Relaxed structures: P3121 Se(10-10) on Pm-3m BaSnO3(100)

4 cells of Se(10-10) on 5 of BaSnO3(100), with [1-210] along [010]; the film is strained by +2.4% and −4.4% in the plane and +0.1% along its normal. The learned potential PET-MAD placed the film on the substrate, for up to three pairs of terminations. DFT then relaxed up to 6 Å on each side of the interface, with the rest of the substrate held and the rest of the film rigid, and the same atoms of each slab alone.

The interface (Ba25O75Se72Sn25), relaxed in r2SCAN+rVV10:
197
Lattice="4.1233 0 0 0 20.6164 0 0 0 56" pbc="T T F"
O 2.064 -0.002 7.148
O 4.122 2.059 7.148
O 2.064 4.122 7.148
O 4.122 6.182 7.148
O 2.064 8.245 7.148
O 4.122 10.306 7.148
O 2.064 12.368 7.148
O 4.122 14.429 7.148
O 2.064 16.491 7.148
O 4.122 18.552 7.148
Sn 2.06 2.06 7.167
Sn 2.06 6.184 7.167
Sn 2.06 10.307 7.167
Sn 2.06 14.43 7.167
Sn 2.06 18.553 7.167
Ba 4.122 4.12 9.139
Ba 4.122 8.243 9.139
Ba 4.122 12.366 9.139
Ba 4.122 16.49 9.139
Ba 4.122 20.613 9.139
O 2.062 2.061 9.193
O 2.062 6.184 9.193
O 2.062 10.307 9.193
O 2.062 14.43 9.193
O 2.062 18.554 9.193
O 2.064 -0.002 11.25
O 0.001 2.061 11.249
O 2.064 4.122 11.25
O 0.001 6.184 11.249
O 2.064 8.245 11.25
O 0.001 10.308 11.249
O 2.064 12.368 11.25
O 0.001 14.431 11.249
O 2.064 16.491 11.25
O 0.001 18.554 11.249
Sn 2.062 2.06 11.255
Sn 2.062 6.183 11.255
Sn 2.062 10.306 11.255
Sn 2.062 14.43 11.255
Sn 2.062 18.553 11.255
Ba 0 0 13.31
O 2.062 2.062 13.31
Ba 0 4.123 13.31
O 2.062 6.185 13.31
Ba 0 8.246 13.31
O 2.062 10.308 13.31
Ba 0 12.37 13.31
O 2.062 14.431 13.31
Ba 0 16.493 13.31
O 2.062 18.555 13.31
O 2.062 0 15.371
O 0 2.062 15.371
Sn 2.062 2.062 15.371
O 2.062 4.123 15.371
O 0 6.185 15.371
Sn 2.062 6.185 15.371
O 2.062 8.246 15.371
O 0 10.308 15.371
Sn 2.062 10.308 15.371
O 2.062 12.37 15.371
O 0 14.431 15.371
Sn 2.062 14.431 15.371
O 2.062 16.493 15.371
O 0 18.555 15.371
Sn 2.062 18.555 15.371
Ba 0 0 17.433
O 2.062 2.062 17.433
Ba 0 4.123 17.433
O 2.062 6.185 17.433
Ba 0 8.246 17.433
O 2.062 10.308 17.433
Ba 0 12.37 17.433
O 2.062 14.431 17.433
Ba 0 16.493 17.433
O 2.062 18.555 17.433
O 2.062 0 19.495
O 0 2.062 19.495
Sn 2.062 2.062 19.495
O 2.062 4.123 19.495
O 0 6.185 19.495
Sn 2.062 6.185 19.495
O 2.062 8.246 19.495
O 0 10.308 19.495
Sn 2.062 10.308 19.495
O 2.062 12.37 19.495
O 0 14.431 19.495
Sn 2.062 14.431 19.495
O 2.062 16.493 19.495
O 0 18.555 19.495
Sn 2.062 18.555 19.495
Ba 4.121 -0.002 21.531
O 2.06 2.073 21.545
Ba 4.122 4.119 21.542
Ba 0.002 12.371 21.544
O 2.067 14.415 21.547
Ba 0.001 16.498 21.533
O 2.061 18.549 21.542
O 2.062 6.216 21.564
Ba 0 8.245 21.553
O 2.063 10.289 21.567
Sn 2.056 2.053 23.614
O 4.119 2.061 23.577
O 2.054 4.123 23.598
Sn 2.061 6.175 23.641
O 4.123 6.189 23.613
Sn 2.063 10.314 23.65
O 2.061 12.366 23.601
O 0.009 14.43 23.594
Sn 2.068 14.439 23.61
O 2.058 16.488 23.578
Sn 2.057 18.556 23.61
O 4.121 18.555 23.575
O 2.053 20.612 23.572
O 2.059 8.262 23.692
O 0.002 10.302 23.672
Ba 4.096 0 25.547
O 2.066 2.045 25.642
Ba 4.11 4.032 25.577
Ba 0.006 8.119 25.623
Ba 0 12.44 25.593
O 2.109 14.421 25.648
Ba 4.087 16.568 25.56
O 2.076 18.524 25.635
O 2.068 6.206 25.68
O 2.092 10.436 25.737
Se 1.927 9.887 27.958
Se 1.79 15.05 28.198
Se 1.946 4.836 28.288
Se 1.874 20.303 28.387
Se 0.584 11.625 28.984
Se 0.549 6.633 29.123
Se 0.5 1.473 29.228
Se 0.508 16.847 29.184
Se 2.033 8.294 29.939
Se 1.996 13.336 29.899
Se 1.968 3.188 30.034
Se 1.938 18.582 30.041
Se 4.028 4.871 32.041
Se 4.06 9.991 32.013
Se 4.037 15.146 32.014
Se 4.026 20.324 32.032
Se 2.589 1.433 32.894
Se 2.593 6.585 32.919
Se 2.622 11.722 32.864
Se 2.608 16.884 32.863
Se 4.046 3.158 33.717
Se 4.046 8.312 33.717
Se 4.046 13.466 33.717
Se 4.046 18.62 33.717
Se 1.989 4.863 35.765
Se 1.989 10.018 35.765
Se 1.989 15.172 35.765
Se 1.989 20.326 35.765
Se 0.541 1.43 36.615
Se 0.541 6.584 36.615
Se 0.541 11.738 36.615
Se 0.541 16.892 36.615
Se 1.985 3.158 37.453
Se 1.985 8.312 37.453
Se 1.985 13.466 37.453
Se 1.985 18.62 37.453
Se 4.051 4.863 39.501
Se 4.051 10.018 39.501
Se 4.051 15.172 39.501
Se 4.051 20.326 39.501
Se 2.603 1.43 40.352
Se 2.603 6.584 40.352
Se 2.603 11.738 40.352
Se 2.603 16.892 40.352
Se 4.046 3.158 41.19
Se 4.046 8.312 41.19
Se 4.046 13.466 41.19
Se 4.046 18.62 41.19
Se 1.989 4.863 43.238
Se 1.989 10.018 43.238
Se 1.989 15.172 43.238
Se 1.989 20.326 43.238
Se 0.541 1.43 44.088
Se 0.541 6.584 44.088
Se 0.541 11.738 44.088
Se 0.541 16.892 44.088
Se 1.948 3.17 44.922
Se 1.948 8.324 44.922
Se 1.948 13.478 44.922
Se 1.948 18.633 44.922
Se 3.991 4.992 47.114
Se 3.991 10.146 47.114
Se 3.991 15.3 47.114
Se 3.991 20.455 47.114
Se 2.586 1.553 48.033
Se 2.586 6.707 48.033
Se 2.586 11.861 48.033
Se 2.586 17.015 48.033
Se 3.969 3.303 48.805
Se 3.969 8.457 48.805
Se 3.969 13.611 48.805
Se 3.969 18.765 48.805

The strained slab of P3121 Se(10-10) alone (Se72), relaxed in r2SCAN+rVV10:
72
Lattice="4.1233 0 0 0 20.6164 0 0 0 34.56" pbc="T T F"
Se 1.979 4.722 7.003
Se 1.978 9.876 7.004
Se 1.978 15.03 7.004
Se 1.979 20.184 7.004
Se 0.573 1.312 7.822
Se 0.573 6.464 7.822
Se 0.572 11.62 7.822
Se 0.572 16.773 7.823
Se 1.998 3.052 8.692
Se 1.997 8.205 8.692
Se 1.997 13.36 8.692
Se 1.998 18.513 8.692
Se 4.053 4.856 10.815
Se 4.053 10.01 10.815
Se 4.053 15.164 10.815
Se 4.053 20.318 10.815
Se 2.624 1.435 11.666
Se 2.623 6.589 11.666
Se 2.623 11.743 11.666
Se 2.623 16.898 11.665
Se 4.064 3.17 12.516
Se 4.064 8.325 12.516
Se 4.064 13.479 12.516
Se 4.064 18.633 12.516
Se 2.007 4.876 14.564
Se 2.007 10.03 14.564
Se 2.007 15.185 14.564
Se 2.007 20.339 14.564
Se 0.559 1.443 15.414
Se 0.559 6.597 15.414
Se 0.559 11.751 15.414
Se 0.559 16.905 15.414
Se 2.003 3.17 16.252
Se 2.003 8.325 16.252
Se 2.003 13.479 16.252
Se 2.003 18.633 16.252
Se 4.069 4.876 18.3
Se 4.069 10.03 18.3
Se 4.069 15.185 18.3
Se 4.069 20.339 18.3
Se 2.621 1.443 19.151
Se 2.621 6.597 19.151
Se 2.621 11.751 19.151
Se 2.621 16.905 19.151
Se 4.064 3.17 19.989
Se 4.064 8.325 19.989
Se 4.064 13.479 19.989
Se 4.064 18.633 19.989
Se 2.007 4.876 22.037
Se 2.007 10.03 22.037
Se 2.007 15.185 22.037
Se 2.007 20.339 22.037
Se 0.559 1.443 22.887
Se 0.559 6.597 22.887
Se 0.559 11.751 22.887
Se 0.559 16.905 22.887
Se 1.967 3.183 23.72
Se 1.967 8.337 23.72
Se 1.967 13.492 23.72
Se 1.967 18.646 23.72
Se 4.01 5.005 25.913
Se 4.01 10.159 25.913
Se 4.01 15.313 25.913
Se 4.01 20.468 25.913
Se 2.604 1.566 26.831
Se 2.604 6.72 26.831
Se 2.604 11.874 26.831
Se 2.604 17.028 26.831
Se 3.987 3.316 27.604
Se 3.987 8.47 27.604
Se 3.987 13.624 27.604
Se 3.987 18.778 27.604
